Relaxed structures from a DFT study of an O vacancy near the interface of SiO2 on Si(111)

They can include metastable forms and reference structures, such as a clean host or a free molecule. Learned potentials proposed many of the starting structures, and made any amorphous part.

A periodic cell (H6O84Si182, charge +1, net moment 1 μB), relaxed in r2SCAN:
272
Lattice="11.5491 0 0 0 13.3358 0 -0.2515 0.7446 30.4363" pbc="T T T"
Si 9.569 3.618 0.534
Si 7.606 0.218 0.621
Si 9.556 10.257 0.64
Si 11.474 0.31 0.701
Si 1.985 3.522 0.746
Si 0.024 6.917 0.718
Si 3.752 6.96 0.731
Si 1.841 10.291 0.716
Si 5.592 10.363 0.668
Si 3.716 0.397 0.759
Si 5.684 3.612 0.788
Si 7.616 6.877 0.841
Si 7.661 2.479 1.371
Si 11.493 2.537 1.445
Si 7.572 9.19 1.361
Si 9.552 12.488 1.427
Si 1.898 5.766 1.509
Si 9.613 5.81 1.461
Si 3.751 9.179 1.514
Si 11.477 9.155 1.467
Si 1.84 12.515 1.491
Si 5.654 12.559 1.471
Si 5.661 5.83 1.565
Si 3.836 2.514 1.732
Si 7.652 2.482 3.764
Si 11.483 2.511 3.816
Si 9.585 5.809 3.819
Si 7.608 9.172 3.753
Si 11.469 9.152 3.821
Si 1.844 12.5 3.845
Si 5.683 12.515 3.831
Si 9.551 12.49 3.792
Si 1.872 5.795 3.862
Si 5.683 5.829 3.897
Si 3.772 9.166 3.858
Si 3.8 2.492 4.023
Si 9.563 1.378 4.594
Si 7.644 4.706 4.589
Si 1.847 8.037 4.614
Si 9.533 8.05 4.585
Si 5.709 8.067 4.629
Si 3.77 11.393 4.641
Si 7.621 11.384 4.586
Si 11.467 11.378 4.612
Si 1.834 1.376 4.664
Si 5.754 1.378 4.666
Si 3.783 4.727 4.721
Si 11.49 4.711 4.651
Si 1.837 1.369 7.018
Si 5.732 1.369 7.01
Si 9.556 1.374 6.96
Si 3.783 4.718 7.047
Si 7.642 4.712 6.95
Si 11.485 4.712 6.997
Si 1.852 8.039 6.966
Si 9.544 8.046 6.959
Si 5.711 8.059 6.984
Si 3.774 11.384 6.998
Si 7.63 11.374 6.953
Si 11.467 11.376 6.968
Si 7.649 0.249 7.774
Si 3.786 0.272 7.791
Si 11.46 0.252 7.788
Si 1.852 3.598 7.795
Si 5.731 3.602 7.767
Si 9.555 3.598 7.752
Si 7.628 6.933 7.769
Si 11.477 6.943 7.763
Si 3.783 6.951 7.777
Si 1.84 10.26 7.757
Si 5.71 10.279 7.776
Si 9.55 10.266 7.767
Si 1.855 3.597 10.139
Si 5.737 3.598 10.11
Si 9.556 3.601 10.101
Si -0.06 6.939 10.121
Si 3.784 6.936 10.123
Si 7.627 6.934 10.135
Si 1.833 10.246 10.111
Si 5.71 10.271 10.133
Si 9.555 10.267 10.135
Si 7.637 13.579 10.126
Si 11.455 13.582 10.146
Si 3.783 0.267 10.156
Si -0.083 2.483 10.894
Si 3.807 2.518 10.897
Si 7.654 2.467 10.897
Si 1.868 5.822 10.921
Si 5.698 5.81 10.918
Si 9.567 5.829 10.889
Si 3.772 9.16 10.889
Si 7.638 9.164 10.929
Si 1.844 12.463 10.895
Si 5.714 12.486 10.945
Si -0.084 9.145 10.957
Si 9.534 12.477 10.973
Si -0.077 2.482 13.236
Si 3.822 2.541 13.242
Si 7.669 2.458 13.244
Si 9.582 5.83 13.235
Si 3.766 9.151 13.229
Si 1.834 12.441 13.24
Si 1.88 5.816 13.282
Si 5.69 5.795 13.277
Si -0.098 9.13 13.335
Si 7.642 9.165 13.29
Si 5.71 12.482 13.311
Si 9.506 12.481 13.347
Si 1.894 1.369 13.856
Si 7.668 4.695 13.948
Si 5.723 1.401 14.033
Si -0.052 4.702 14.027
Si 5.701 8.042 13.967
Si 3.772 11.355 14.044
Si 9.582 1.383 14.131
Si 1.872 8.035 14.073
Si 9.515 8.008 14.147
Si -0.112 11.37 14.09
Si 3.774 4.727 14.195
Si 7.594 11.351 14.209
Si 1.936 1.343 16.138
Si 7.69 4.652 16.261
Si 5.691 8.035 16.282
Si 5.717 1.406 16.373
Si -0.026 4.713 16.37
Si 1.878 8.032 16.427
Si 3.738 11.335 16.391
Si 11.376 11.358 16.448
Si 9.611 1.4 16.521
Si 9.472 7.935 16.542
Si 3.771 4.728 16.638
Si 7.548 11.325 16.632
Si 3.807 13.577 17.047
Si 1.767 10.27 17.132
Si 0.083 13.619 17.09
Si 1.809 3.457 17.155
Si 5.802 3.634 17.174
Si 9.618 3.673 17.247
Si 7.444 6.781 17.189
Si -0.041 6.921 17.189
Si 7.614 13.642 17.185
Si 3.854 7.044 17.328
Si 5.559 10.147 17.304
Si 9.495 10.152 17.327
H 3.767 13.608 18.525
O 0.578 0.461 18.662
O 1.496 3.025 18.73
O 6.903 6.454 18.736
O 7.428 0.539 18.806
O 6.14 3.861 18.779
O 1.643 10.305 18.762
O 9.726 3.903 18.882
O 4.141 7.421 18.931
O 5.241 9.834 18.912
O 9.562 9.921 18.969
Si 0.16 6.808 19.522
Si 1.218 1.656 19.558
Si 6.554 5.154 19.68
H 1.195 5.818 19.896
Si 4.538 8.706 19.881
O 10.237 6.273 20.048
O 0.596 8.27 20.128
O 7.992 11.669 20.061
O 2.598 1.167 20.238
Si 9.519 4.814 20.221
Si 1.611 9.544 20.183
Si 8.053 13.276 20.156
O 9.569 13.79 20.323
Si 8.903 10.371 20.379
O 7.927 4.888 20.486
O 3.139 9.167 20.543
O 0.159 1.908 20.741
O 5.302 5.341 20.699
O 7.981 9.232 21.051
O 5.532 8.469 21.156
O 1.117 10.613 21.275
Si 10.66 0.884 21.432
O 10.046 10.723 21.439
O 7.235 13.783 21.416
O 4.826 1.477 21.534
O 10.159 4.142 21.519
Si 3.224 1.525 21.676
O -0.126 12.889 21.917
Si -0.126 11.281 22.042
O 2.715 2.995 22.145
Si 6.712 9.158 22.057
Si 5.176 5.489 22.31
Si 6.069 0.908 22.389
O 10.023 1.758 22.645
O 1.364 6.783 22.603
O 6.315 10.64 22.58
O 6.622 6.085 22.699
O 3.919 6.421 22.767
O 2.732 13.789 22.793
Si 10.418 3.327 22.875
H 0.574 7.182 22.973
O 5.108 4.094 23.129
O 0.403 3.438 23.287
O 5.575 13.011 23.282
O 6.673 2.033 23.366
Si 1.973 3.39 23.542
O 7.094 8.407 23.462
Si 2.537 6.331 23.63
O -0.045 10.847 23.581
Si 6.041 11.589 23.857
Si 7.004 6.893 24.029
O 9.615 3.987 24.093
O 2.438 4.801 24.123
Si 5.998 3.243 24.174
Si 2.304 0.681 24.341
O 0.786 13.508 24.524
O 2.324 2.264 24.649
O 8.399 6.32 24.652
O 4.827 11.05 24.771
O 7.338 11.775 24.826
O 7.175 4.06 24.901
O 2.297 10.862 24.919
O 2.369 7.172 25.014
Si 0.706 10.599 24.976
Si 8.62 4.752 25.079
O 5.77 6.639 25.073
O 5.018 2.701 25.341
O 0.554 9.039 25.321
O 3.312 13.234 25.331
H 9.97 13.462 25.384
Si 3.546 11.646 25.554
Si -0.201 13.163 25.766
Si 1.462 7.956 26.098
O 0.05 11.584 26.083
Si 7.535 11.996 26.42
O 9.143 4.636 26.605
Si 5.659 6.208 26.638
O 7.497 13.564 26.809
Si 4.96 3.14 26.897
O 8.935 11.312 26.872
O 0.27 0.697 27.034
O 5.552 4.642 26.987
O 0.349 7.122 26.961
O 3.757 11.436 27.15
O 7.032 6.801 27.216
O 2.456 8.628 27.191
O 6.363 11.273 27.239
O 4.333 6.824 27.287
O 3.456 3.085 27.481
O 11.006 3.138 27.736
O 5.883 2.132 27.758
O 8.503 2.402 27.776
O 10.606 9.354 27.779
Si 7.291 1.369 27.936
Si 9.483 3.671 27.861
Si 3.744 8.115 28.025
O 4.897 9.239 28.037
Si 9.26 10.23 28.025
Si 5.019 10.846 27.981
O 9.474 7.016 28.11
Si 10.903 7.771 28.068
O 8.025 9.171 28.065
Si 0.35 1.841 28.16
Si 7.958 7.566 28.255
Si 2.477 2.644 28.692
O 9.297 4.386 29.313
O 7.325 0.737 29.424
O 9.368 11.025 29.429
O 11.249 1.147 29.493
O 0.022 7.619 29.528
O 3.35 7.724 29.533
O 5.07 11.381 29.499
O 3.281 1.525 29.593
O 2.09 3.978 29.586
H 5.266 4.368 29.744
O 7.281 7.276 29.677
H 1.613 11.028 29.66

A periodic cell (H6O84Si182, charge +2), relaxed in r2SCAN:
272
Lattice="11.5491 0 0 0 13.3358 0 -0.2515 0.7446 30.4363" pbc="T T T"
Si 9.483 3.641 0.586
Si 7.586 0.17 0.682
Si 11.405 0.267 0.695
Si 3.688 6.949 0.704
Si 11.531 6.894 0.725
Si 1.819 10.255 0.68
Si 5.583 10.338 0.666
Si 9.574 10.267 0.652
Si 1.945 3.538 0.808
Si 7.579 6.83 0.79
Si 3.757 0.371 0.862
Si 5.552 3.526 1.048
Si 7.564 9.157 1.305
Si 7.605 2.428 1.394
Si 11.434 2.51 1.384
Si 1.81 12.495 1.413
Si 1.853 5.772 1.547
Si 5.593 5.829 1.529
Si 9.563 5.817 1.495
Si 11.461 9.131 1.478
Si 3.728 9.162 1.497
Si 5.652 12.501 1.548
Si 9.518 12.459 1.508
Si 3.68 2.442 1.928
Si 7.594 9.147 3.723
Si 7.597 2.471 3.81
Si 11.447 2.494 3.794
Si 9.553 5.801 3.849
Si 3.747 9.147 3.848
Si 11.449 9.134 3.834
Si 1.822 12.487 3.804
Si 1.839 5.792 3.897
Si 5.649 5.8 3.892
Si 5.674 12.484 3.895
Si 9.523 12.472 3.856
Si 3.742 2.472 4.192
Si 9.53 1.368 4.603
Si 7.608 4.698 4.604
Si 1.824 8.032 4.632
Si 9.505 8.041 4.594
Si 5.685 8.051 4.607
Si 7.6 11.341 4.616
Si 3.732 11.371 4.637
Si 11.455 11.361 4.616
Si 1.761 1.336 4.696
Si 5.718 1.346 4.718
Si 11.455 4.688 4.652
Si 3.745 4.732 4.761
Si 1.793 1.345 7.049
Si 9.529 1.369 6.976
Si 7.613 4.702 6.97
Si 11.461 4.693 7.003
Si 1.834 8.031 6.984
Si 5.692 8.041 6.976
Si 9.522 8.035 6.97
Si 7.613 11.348 6.979
Si 3.746 11.369 7
Si 11.454 11.364 6.978
Si 5.712 1.353 7.055
Si 3.76 4.718 7.084
Si 7.629 0.228 7.786
Si 11.42 0.233 7.809
Si 3.753 0.253 7.799
Si 1.823 3.582 7.801
Si 5.704 3.592 7.785
Si 9.527 3.589 7.762
Si 3.763 6.948 7.794
Si 7.603 6.924 7.774
Si 11.455 6.926 7.76
Si 1.817 10.248 7.77
Si 9.536 10.25 7.777
Si 5.68 10.26 7.771
Si 1.837 3.587 10.148
Si 5.719 3.592 10.128
Si 9.537 3.594 10.112
Si -0.074 6.928 10.123
Si 3.771 6.933 10.14
Si 7.61 6.928 10.144
Si 1.819 10.24 10.123
Si 5.691 10.26 10.133
Si 9.544 10.258 10.146
Si 7.624 13.568 10.138
Si 3.764 0.257 10.165
Si 11.431 13.573 10.166
Si 3.786 2.507 10.901
Si 7.634 2.457 10.898
Si 11.445 2.477 10.899
Si 1.85 5.812 10.921
Si 5.681 5.803 10.926
Si 9.55 5.821 10.887
Si 3.755 9.154 10.895
Si 7.619 9.158 10.926
Si 1.824 12.456 10.897
Si 5.695 12.474 10.941
Si 11.45 9.133 10.954
Si 9.513 12.465 10.984
Si -0.089 2.481 13.243
Si 3.808 2.535 13.248
Si 7.656 2.455 13.246
Si 9.575 5.826 13.234
Si 3.757 9.151 13.234
Si 1.827 12.441 13.242
Si 1.871 5.811 13.285
Si 5.683 5.792 13.286
Si -0.103 9.126 13.332
Si 7.632 9.164 13.29
Si 5.702 12.477 13.31
Si 9.496 12.477 13.357
Si 1.878 1.365 13.857
Si 7.66 4.689 13.943
Si 5.709 1.395 14.025
Si -0.064 4.7 14.029
Si 5.689 8.04 13.961
Si 3.762 11.354 14.038
Si 9.564 1.381 14.126
Si 1.861 8.03 14.064
Si 9.505 8.005 14.129
Si 11.429 11.366 14.075
Si 3.763 4.722 14.193
Si 7.583 11.348 14.21
Si 1.925 1.345 16.141
Si 7.698 4.656 16.257
Si 5.691 8.041 16.277
Si 5.709 1.409 16.367
Si -0.025 4.717 16.376
Si 1.881 8.035 16.419
Si 3.742 11.341 16.386
Si 11.386 11.364 16.43
Si 9.599 1.408 16.517
Si 9.475 7.942 16.52
Si 3.773 4.73 16.641
Si 7.554 11.331 16.637
Si 3.797 13.581 17.041
Si 1.772 10.272 17.112
Si 0.059 13.623 17.073
Si 1.808 3.459 17.152
Si 5.803 3.636 17.158
Si 7.451 6.79 17.159
Si -0.044 6.931 17.174
Si 7.602 13.65 17.18
Si 9.62 3.676 17.252
Si 3.851 7.045 17.316
Si 5.56 10.154 17.291
Si 9.511 10.158 17.294
H 3.76 13.612 18.521
O 0.512 0.468 18.663
O 1.498 3.018 18.733
O 6.929 6.467 18.718
O 1.657 10.307 18.748
O 7.417 0.564 18.807
O 6.157 3.863 18.767
O 9.746 3.901 18.896
O 4.136 7.431 18.923
O 5.243 9.847 18.907
O 9.629 9.922 18.941
Si 1.18 1.653 19.543
Si 0.166 6.826 19.502
Si 6.577 5.165 19.644
H 1.206 5.837 19.871
Si 4.538 8.716 19.862
O 8.034 11.668 19.988
O 10.253 6.282 20.055
O 0.604 8.281 20.134
Si 8.046 13.27 20.136
O 2.538 1.112 20.236
Si 9.531 4.827 20.22
Si 1.621 9.554 20.166
Si 8.942 10.378 20.327
O 9.54 13.823 20.359
O 7.936 4.895 20.479
O 3.147 9.179 20.549
O 0.138 1.931 20.745
O 5.316 5.374 20.658
O 7.996 9.25 20.986
O 5.544 8.474 21.139
O 1.126 10.639 21.254
Si 10.647 0.909 21.444
O 10.049 10.736 21.431
O 7.208 13.677 21.425
O 4.791 1.368 21.491
O 10.152 4.185 21.556
Si 3.194 1.47 21.651
O -0.141 12.914 21.943
Si 6.742 9.17 21.997
Si -0.118 11.3 22.013
O 2.768 2.967 22.12
Si 5.197 5.52 22.257
Si 6.03 0.831 22.358
O 1.392 6.774 22.569
O 6.333 10.634 22.572
O 10.038 1.791 22.677
O 6.655 6.082 22.665
O 3.954 6.45 22.748
O 2.685 13.773 22.806
Si 10.484 3.349 22.875
H 0.59 7.174 22.91
O 5.115 4.107 23.06
O 6.615 1.98 23.323
O 0.477 3.413 23.258
O 5.548 12.977 23.319
O 7.186 8.422 23.392
Si 2.046 3.389 23.513
Si 2.565 6.339 23.595
O -0.018 10.873 23.564
Si 6.041 11.553 23.858
Si 7.053 6.925 23.96
Si 6.019 3.253 24.07
O 2.494 4.808 24.087
O 9.78 4.026 24.168
Si 2.319 0.704 24.36
O 2.426 2.288 24.644
O 8.425 6.327 24.64
O 0.783 13.627 24.622
O 7.258 4.034 24.72
O 4.842 11.009 24.793
O 7.339 11.749 24.841
H 9.874 13.099 24.842
O 2.307 10.844 24.928
Si 8.649 4.758 25.006
O 5.798 6.724 24.993
O 2.379 7.168 24.992
Si 0.72 10.581 24.951
O 0.548 9.027 25.305
O 3.32 13.219 25.327
O 5.127 2.836 25.37
Si 11.149 13.065 25.548
Si 3.558 11.633 25.55
O 0.047 11.583 26.045
Si 1.474 7.95 26.071
Si 7.562 11.936 26.425
O 8.995 4.557 26.609
Si 5.757 6.418 26.574
O 7.615 13.527 26.833
O 11.028 0.692 26.862
Si 5.334 3.362 26.865
O 8.963 11.265 26.88
O 5.918 4.855 26.953
O 0.368 7.125 26.958
O 7.035 7.233 27.087
O 2.47 8.631 27.161
O 3.769 11.442 27.151
O 4.375 6.849 27.258
O 6.381 11.273 27.273
O 3.909 3.309 27.65
O 6.403 2.431 27.672
O 10.669 9.38 27.827
O 8.984 2.131 27.945
O 11.036 3.235 27.885
Si 9.511 3.837 27.917
Si 7.483 1.299 27.973
O 9.468 7.053 28.017
Si 3.74 8.117 28.018
Si 5.015 10.86 28.003
Si 10.685 1.645 28.053
Si 10.921 7.78 28.06
O 4.88 9.254 28.098
Si 9.36 10.297 28.115
Si 7.987 7.669 28.279
O 8.126 9.274 28.378
Si 3.533 3.207 29.195
O 9.105 4.444 29.33
O 9.523 11.198 29.446
O 7.34 0.729 29.452
O 11.034 1.006 29.452
O -0.019 7.547 29.532
O 3.309 7.664 29.499
O 5.061 11.434 29.505
O 2.239 4.045 29.646
O 7.285 7.156 29.627
H 1.58 10.964 29.624
O 3.605 1.682 29.7
H 4.81 3.998 29.849

A periodic cell (H6O84Si182), relaxed in r2SCAN:
272
Lattice="11.5491 0 0 0 13.3358 0 -0.2515 0.7446 30.4363" pbc="T T T"
Si 9.575 3.621 0.536
Si 7.613 0.222 0.625
Si 9.564 10.264 0.641
Si 11.481 0.314 0.703
Si 0.027 6.922 0.72
Si 3.758 6.963 0.734
Si 1.848 10.296 0.718
Si 5.601 10.365 0.669
Si 3.724 0.401 0.763
Si 1.99 3.529 0.752
Si 5.688 3.615 0.793
Si 7.619 6.879 0.841
Si 7.662 2.482 1.369
Si 11.495 2.54 1.442
Si 7.576 9.191 1.353
Si 9.554 12.492 1.425
Si 1.897 5.771 1.505
Si 9.613 5.813 1.457
Si 3.755 9.181 1.511
Si 11.479 9.158 1.464
Si 1.843 12.519 1.488
Si 5.656 12.56 1.466
Si 5.662 5.833 1.563
Si 3.835 2.516 1.732
Si 7.615 9.175 3.75
Si 7.657 2.486 3.765
Si 11.489 2.514 3.817
Si 9.591 5.813 3.818
Si 11.476 9.156 3.82
Si 1.851 12.504 3.844
Si 5.69 12.519 3.83
Si 9.557 12.494 3.793
Si 1.877 5.799 3.861
Si 5.689 5.832 3.897
Si 3.779 9.17 3.858
Si 3.806 2.496 4.025
Si 9.566 1.381 4.59
Si 7.646 4.709 4.584
Si 11.492 4.714 4.646
Si 1.851 8.04 4.609
Si 5.712 8.069 4.623
Si 9.536 8.052 4.579
Si 3.773 11.396 4.636
Si 7.624 11.386 4.579
Si 11.47 11.381 4.607
Si 1.837 1.379 4.66
Si 5.756 1.38 4.662
Si 3.785 4.729 4.717
Si 7.647 4.715 6.948
Si 7.636 11.377 6.949
Si 1.843 1.372 7.016
Si 5.739 1.372 7.008
Si 9.562 1.377 6.958
Si -0.058 4.715 6.994
Si 3.788 4.722 7.044
Si 1.858 8.043 6.963
Si 9.549 8.05 6.955
Si 5.717 8.063 6.98
Si 3.781 11.388 6.995
Si 11.473 11.379 6.965
Si 9.558 3.601 7.746
Si 3.789 0.274 7.785
Si 7.652 0.251 7.768
Si 11.462 0.255 7.782
Si 1.854 3.601 7.789
Si 5.734 3.604 7.76
Si 7.631 6.936 7.762
Si 11.48 6.945 7.756
Si 3.786 6.953 7.771
Si 1.843 10.262 7.75
Si 5.713 10.281 7.769
Si 9.553 10.268 7.761
Si 7.643 0.247 10.122
Si 11.46 0.25 10.142
Si 1.86 3.601 10.135
Si 5.742 3.601 10.105
Si 9.561 3.604 10.097
Si -0.055 6.942 10.117
Si 3.79 6.939 10.119
Si 7.632 6.938 10.13
Si 1.839 10.25 10.106
Si 5.715 10.275 10.128
Si 9.561 10.27 10.13
Si 3.789 0.27 10.152
Si -0.081 2.486 10.887
Si 3.809 2.52 10.889
Si 7.656 2.47 10.888
Si 1.87 5.824 10.914
Si 5.701 5.812 10.91
Si 9.569 5.831 10.881
Si -0.081 9.148 10.948
Si 3.775 9.162 10.881
Si 7.64 9.166 10.92
Si 1.847 12.465 10.887
Si 5.716 12.488 10.937
Si 9.536 12.48 10.964
Si -0.072 2.486 13.23
Si 3.827 2.543 13.236
Si 7.674 2.463 13.237
Si 9.587 5.833 13.229
Si 3.771 9.155 13.223
Si 1.84 12.445 13.234
Si 1.885 5.82 13.276
Si 5.696 5.799 13.271
Si -0.092 9.134 13.329
Si 7.647 9.168 13.284
Si 5.714 12.486 13.305
Si 9.513 12.485 13.34
Si 1.896 1.372 13.846
Si 7.669 4.697 13.939
Si 5.725 1.403 14.021
Si -0.05 4.705 14.018
Si 5.702 8.044 13.957
Si 3.774 11.357 14.035
Si 9.583 1.385 14.12
Si 1.873 8.038 14.062
Si 9.517 8.011 14.136
Si -0.11 11.373 14.079
Si 3.776 4.729 14.183
Si 7.596 11.354 14.197
Si 1.94 1.347 16.13
Si 7.696 4.657 16.254
Si 5.697 8.039 16.275
Si 5.724 1.409 16.363
Si -0.021 4.715 16.363
Si 1.885 8.036 16.42
Si 3.742 11.338 16.385
Si 11.383 11.362 16.439
Si 9.617 1.403 16.514
Si 9.476 7.941 16.534
Si 3.778 4.731 16.629
Si 7.553 11.328 16.622
Si 3.809 13.581 17.034
Si 1.813 3.461 17.143
Si 1.769 10.272 17.121
Si 0.084 13.623 17.078
Si 5.803 3.635 17.161
Si 9.619 3.674 17.234
Si 7.447 6.784 17.177
Si -0.039 6.924 17.174
Si 7.617 13.642 17.172
Si 3.856 7.044 17.316
Si 5.56 10.149 17.291
Si 9.497 10.158 17.315
H 3.769 13.614 18.513
O 0.578 0.463 18.655
O 1.503 3.027 18.724
O 6.906 6.457 18.729
O 7.432 0.537 18.797
O 6.141 3.862 18.771
O 1.645 10.307 18.755
O 9.729 3.902 18.874
O 4.144 7.421 18.923
O 5.246 9.836 18.905
O 9.562 9.934 18.962
Si 1.221 1.657 19.545
Si 0.161 6.809 19.504
Si 6.557 5.156 19.666
H 1.196 5.819 19.883
Si 4.542 8.707 19.868
O 10.242 6.272 20.043
O 0.6 8.268 20.121
O 7.988 11.672 20.074
Si 8.055 13.281 20.148
O 2.599 1.167 20.233
Si 9.52 4.814 20.209
Si 1.615 9.542 20.172
O 9.573 13.787 20.317
Si 8.905 10.375 20.372
O 7.928 4.889 20.479
O 3.143 9.168 20.537
O 0.164 1.909 20.734
O 5.306 5.341 20.692
O 7.986 9.233 21.046
O 5.535 8.47 21.148
O 1.12 10.607 21.271
Si 10.667 0.884 21.422
O 10.048 10.723 21.436
O 7.242 13.804 21.407
O 4.827 1.482 21.53
O 10.157 4.143 21.512
Si 3.225 1.528 21.668
O -0.12 12.889 21.909
Si 6.715 9.155 22.049
Si -0.121 11.28 22.034
O 2.716 2.998 22.14
Si 5.18 5.489 22.302
Si 6.072 0.913 22.381
O 10.029 1.756 22.637
O 1.371 6.785 22.595
O 6.321 10.636 22.578
O 6.627 6.081 22.693
O 3.925 6.421 22.764
O 2.735 13.793 22.788
Si 10.419 3.326 22.866
H 0.581 7.188 22.96
O 5.111 4.094 23.123
O 0.404 3.441 23.28
O 5.581 13.008 23.267
O 6.669 2.031 23.37
Si 1.974 3.393 23.535
O 7.098 8.403 23.454
Si 2.541 6.333 23.626
O -0.04 10.851 23.576
Si 6.047 11.59 23.851
Si 7.008 6.891 24.023
O 9.616 3.982 24.087
O 2.439 4.803 24.117
Si 5.997 3.246 24.174
Si 2.307 0.684 24.336
O 0.791 13.511 24.522
O 2.325 2.268 24.643
O 8.404 6.318 24.645
O 4.83 11.055 24.765
O 7.341 11.781 24.822
O 7.178 4.061 24.896
O 2.301 10.869 24.913
O 2.369 7.174 25.009
Si 0.711 10.604 24.971
Si 8.624 4.75 25.076
O 5.773 6.636 25.066
O 5.016 2.713 25.342
O 0.561 9.043 25.314
O 3.318 13.239 25.325
H 9.977 13.466 25.386
Si 3.552 11.651 25.551
Si -0.193 13.168 25.767
Si 1.464 7.958 26.095
O 0.056 11.587 26.079
Si 7.539 11.998 26.418
O 9.148 4.637 26.601
Si 5.665 6.215 26.635
O 7.499 13.565 26.808
Si 4.965 3.149 26.901
O 8.938 11.313 26.868
O 0.28 0.701 27.033
O 5.564 4.649 26.987
O 0.349 7.127 26.955
O 3.762 11.44 27.145
O 7.035 6.821 27.205
O 2.46 8.629 27.187
O 6.364 11.272 27.229
O 4.335 6.828 27.278
O 3.462 3.095 27.485
O 11.012 3.14 27.729
O 5.891 2.137 27.753
O 8.51 2.403 27.764
O 10.609 9.358 27.772
Si 7.298 1.371 27.937
Si 9.489 3.672 27.86
Si 3.748 8.116 28.025
O 4.9 9.241 28.025
Si 9.265 10.237 28.028
Si 5.023 10.848 27.98
O 9.474 7.021 28.102
Si 10.904 7.776 28.068
O 8.03 9.179 28.074
Si 0.357 1.846 28.163
Si 7.96 7.573 28.257
Si 2.484 2.65 28.699
O 9.3 4.386 29.309
O 7.333 0.742 29.423
O 9.378 11.036 29.426
O 11.253 1.152 29.491
O 0.023 7.622 29.524
O 3.357 7.726 29.531
O 5.076 11.381 29.495
O 3.289 1.53 29.591
O 2.092 3.985 29.586
H 5.271 4.372 29.747
O 7.279 7.272 29.673
H 1.622 11.031 29.661
